Relaxed surfaces of GaSbMg2N4 (I-42m)

Miller indices refer to the conventional cell with roughly a = 4.7 Å, c = 9.5 Å. A slab's termination, or an adsorbate's site, needn't be the most stable one. Unless it was free, the lattice is the bulk crystal's, which may come from another functional.

A (112) slab (4 Ga, 8 Mg, 16 N and 4 Sb atoms), relaxed in r2SCAN with the first 12 atoms held:
32
Lattice="5.8294 0 0 0 6.5094 0 0 0 25.1772" pbc="T T F"
Sb 4.012 0 10.556
Mg 1.098 1.627 10.556
Ga 4.012 3.255 10.556
Mg 1.098 4.882 10.556
N 4.064 3.255 12.529
N 4.042 0 12.56
N 1.246 1.608 12.617
N 1.246 4.901 12.617
Ga 2.195 0 13.256
Mg 5.11 1.627 13.256
Sb 2.195 3.255 13.256
Mg 5.11 4.882 13.256
N 1.965 0.076 7.329
N 5.011 4.919 7.29
Mg 3.105 5.076 7.794
Mg 2.822 1.704 7.9
Sb 5.718 3.127 7.852
Ga 0.339 6.196 7.956
N 0.051 0.011 9.911
N 3.064 4.854 9.937
N 3.07 1.664 9.961
N 0.012 3.251 9.956
N 2.182 0.019 15.254
N 2.167 3.259 15.341
N 5.208 1.629 15.416
N 5.213 4.89 15.43
Ga 0.289 3.254 15.679
Mg 3.229 4.913 15.754
Mg 3.229 1.619 15.895
Sb 0.407 0.014 16.275
N 3.251 1.589 18.128
N 3.324 1.605 19.237

A (102) slab (7 Ga, 14 Mg, 28 N and 7 Sb atoms), relaxed in r2SCAN:
56
Lattice="4.6028 0 0 0 13.3529 0 0 0 24.4309" pbc="T T F"
N 1.279 3.281 7.175
N 1.297 9.939 7.198
Mg 2.218 11.63 7.239
N 1.093 13.33 7.24
Mg 2.233 5.027 7.296
N 1.162 6.693 7.276
Sb 2.15 1.601 7.404
Ga 2.072 8.357 7.485
Mg 0.005 10.031 8.744
N 3.531 1.612 8.848
Mg 0.02 3.372 8.85
N 3.461 5.047 8.921
Sb 0.013 6.685 8.888
N 3.468 8.303 8.859
N 3.47 11.769 8.875
Ga 0.004 13.324 8.908
N 1.169 0.047 10.485
Ga 2.315 5.097 10.546
N 1.184 6.695 10.539
Sb 2.305 11.738 10.524
Mg 2.319 1.756 10.585
N 1.181 3.474 10.574
Mg 2.306 8.441 10.57
N 1.112 10.136 10.585
Mg 0.014 0.153 12.209
Sb 0.026 3.503 12.215
N 3.465 5.131 12.153
Mg 0.014 6.854 12.222
Ga 0.007 10.18 12.215
N 3.467 11.79 12.154
N 3.465 1.875 12.278
N 3.467 8.569 12.277
Mg 2.319 5.251 13.846
N 1.112 10.223 13.846
N 1.184 0.312 13.892
Ga 2.315 1.909 13.885
N 1.181 3.532 13.856
N 1.169 6.96 13.946
Sb 2.305 8.622 13.907
Mg 2.306 11.918 13.861
Sb 0.013 0.322 15.543
N 3.461 1.959 15.51
Ga 0.004 7.035 15.523
Mg 0.02 3.634 15.58
N 3.531 5.394 15.583
N 3.47 8.59 15.556
N 3.468 12.056 15.572
Mg 0.005 10.329 15.687
Ga 2.072 12.002 16.946
Sb 2.15 5.406 17.027
Mg 2.233 1.979 17.135
N 1.162 0.314 17.155
N 1.093 7.029 17.191
Mg 2.218 8.729 17.192
N 1.297 10.42 17.232
N 1.279 3.725 17.256

A (112) slab (4 Ga, 8 Mg, 16 N and 4 Sb atoms), relaxed in r2SCAN with the first 16 atoms held:
32
Lattice="5.8294 0 0 0 6.5094 0 0 0 23.1473" pbc="T T F"
N 1.847 0 9.891
N 4.88 1.608 9.948
N 1.869 3.255 9.86
N 4.88 4.901 9.948
Ga 0 0 10.587
Mg 2.915 1.627 10.587
Sb 0 3.255 10.587
Mg 2.915 4.882 10.587
N 0.051 0 12.56
N 3.063 1.646 12.648
N 0.03 3.255 12.592
N 3.063 4.863 12.648
Sb 4.012 0 13.287
Mg 1.098 1.627 13.287
Ga 4.012 3.255 13.287
Mg 1.098 4.882 13.287
N 3.724 0 7.327
N 0.919 1.655 7.325
N 0.919 4.855 7.325
N 3.673 3.255 7.603
Mg 4.796 1.613 7.745
Mg 4.796 4.896 7.745
Sb 1.864 0 7.831
Ga 1.831 3.255 7.818
N 3.987 3.255 15.31
N 3.976 0 15.4
N 1.201 1.633 15.481
N 1.201 4.876 15.481
Ga 2.104 0 15.751
Mg 5.048 1.646 15.789
Mg 5.048 4.864 15.789
Sb 2.22 3.255 16.337

A (001) slab (3 Ga, 6 Mg, 12 N and 3 Sb atoms), relaxed in r2SCAN with the first 8 atoms held:
24
Lattice="4.6028 0 0 0 4.6028 0 0 0 27.6842" pbc="T T F"
Sb 0 0 11.996
Ga 2.301 2.301 11.996
N 1.164 1.164 13.141
N 3.439 3.439 13.141
Mg 2.301 0 14.414
Mg 0 2.301 14.414
N 3.465 1.137 15.688
N 1.137 3.465 15.688
Sb 2.241 2.362 6.977
Ga 0.352 4.251 7.469
N 1.141 1.161 8.302
N 3.442 3.462 8.302
Mg 2.336 0.022 9.575
Mg 4.581 2.267 9.575
N 1.161 3.442 10.837
N 3.436 1.166 10.869
Ga 0 0 16.797
Sb 2.301 2.301 16.856
N 1.092 1.091 17.981
N 3.512 3.511 17.981
Mg 2.302 0 19.278
Mg 0 2.301 19.278
N 2.747 1.856 20.23
N 1.86 2.743 20.227

A (110) slab (4 Ga, 8 Mg, 16 N and 4 Sb atoms), relaxed in r2SCAN with the first 16 atoms held:
32
Lattice="5.8294 0 0 -2.195 5.4003 0 0 0 25.7303" pbc="T T F"
Mg 2.915 0 10.434
N 2.767 2.061 10.415
Mg -1.098 2.7 10.434
N -1.246 4.761 10.452
Ga 0 0 12.061
N -0.051 1.973 12.061
Sb 1.817 2.7 12.061
N 1.787 4.705 12.061
Mg 2.915 0 13.688
N 2.767 2.061 13.707
Mg -1.098 2.7 13.688
N -1.246 4.761 13.669
Sb 0 0 15.316
N -0.03 2.005 15.316
Ga 1.817 2.7 15.316
N 1.766 4.674 15.316
N -1.217 4.742 7.175
Mg 2.817 0.035 7.285
Mg 4.662 2.777 7.285
N 2.876 1.988 7.367
N -0.013 1.995 8.768
Ga 1.837 2.687 8.765
N 1.781 4.661 8.768
Sb -2.168 5.382 8.757
N 2.795 2.042 16.901
Mg -1.091 2.715 16.99
N -1.243 4.759 16.968
Mg 0.708 5.389 16.99
Ga 5.64 0.128 18.327
N 0.011 1.953 18.592
Sb 1.883 2.656 18.625
N 1.829 4.654 18.592

A (110) slab (8 Ga, 16 Mg, 32 N and 8 Sb atoms), relaxed in r2SCAN:
64
Lattice="6.5094 0 0 0 9.6724 0 0 0 27.3388" pbc="T T F"
Sb 0 9.559 7.006
N 1.622 1.035 7.112
N 4.887 1.035 7.112
Ga 3.255 0.236 7.412
Mg 1.586 2.497 8.606
Mg 4.924 2.497 8.606
N 0 3.712 8.783
N 0 8.469 8.763
N 3.255 8.501 8.766
Mg 1.627 7.333 8.959
Mg 4.883 7.333 8.959
N 3.255 3.52 9.084
N 1.6 1.138 10.338
N 4.909 1.138 10.338
Ga 0 0.007 10.361
Sb 3.255 0.027 10.448
Sb 0 4.796 10.376
Ga 3.255 4.8 10.443
N 1.65 5.972 10.416
N 4.859 5.972 10.416
Mg 1.626 2.45 11.982
Mg 4.884 2.45 11.982
N 0 8.523 11.966
N 0 3.718 12.082
N 3.255 3.705 12.102
Mg 1.624 7.235 12.073
Mg 4.885 7.235 12.073
N 3.255 8.517 12.057
Sb 0 0.01 13.61
N 1.647 1.156 13.614
N 4.862 1.156 13.614
Ga 3.255 0.007 13.669
Ga 0 4.843 13.67
Sb 3.255 4.846 13.729
N 1.607 5.993 13.724
N 4.902 5.993 13.724
N 0 8.541 15.236
Mg 1.63 2.398 15.265
Mg 4.879 2.398 15.265
N 0 3.681 15.282
N 3.255 8.554 15.256
N 3.255 3.687 15.373
Mg 1.629 7.286 15.357
Mg 4.88 7.286 15.357
N 1.604 1.135 16.923
N 4.905 1.135 16.923
Sb 0 4.863 16.891
Ga 0 9.637 16.896
Ga 3.255 4.843 16.978
N 1.654 5.974 17.001
N 4.855 5.974 17.001
Sb 3.255 9.633 16.962
N 0 8.356 18.254
Mg 1.628 2.497 18.38
Mg 4.881 2.497 18.38
N 3.255 3.632 18.575
N 0 3.665 18.573
N 3.255 8.548 18.556
Mg 1.669 7.334 18.733
Mg 4.841 7.334 18.733
Ga 0 5.072 19.927
N 1.632 5.872 20.227
N 4.877 5.872 20.227
Sb 3.255 4.723 20.333
